Relaxed crystal structures

BeSiSb2 (I-42d), relaxed in HSE06+D3:
{"group": "I-42d", "cell": {"a": 5.707, "c": 11.415}, "sites": [["Be", "4a", 0, 0, 0], ["Si", "4b", 0, 0, 0.5], ["Sb", "8d", 0.2264, 0.25, 0.125]]}

BeSiAs2 (I-42d), relaxed in HSE06+D3:
{"group": "I-42d", "cell": {"a": 5.255, "c": 10.499}, "sites": [["Be", "4a", 0, 0, 0], ["Si", "4b", 0, 0, 0.5], ["As", "8d", 0.2305, 0.25, 0.125]]}

CaSiAs2 (I-42d), relaxed in HSE06+D3:
{"group": "I-42d", "cell": {"a": 6.781, "c": 7.855}, "sites": [["Ca", "4a", 0, 0, 0], ["Si", "4b", 0, 0, 0.5], ["As", "8d", 0.3204, 0.25, 0.125]]}
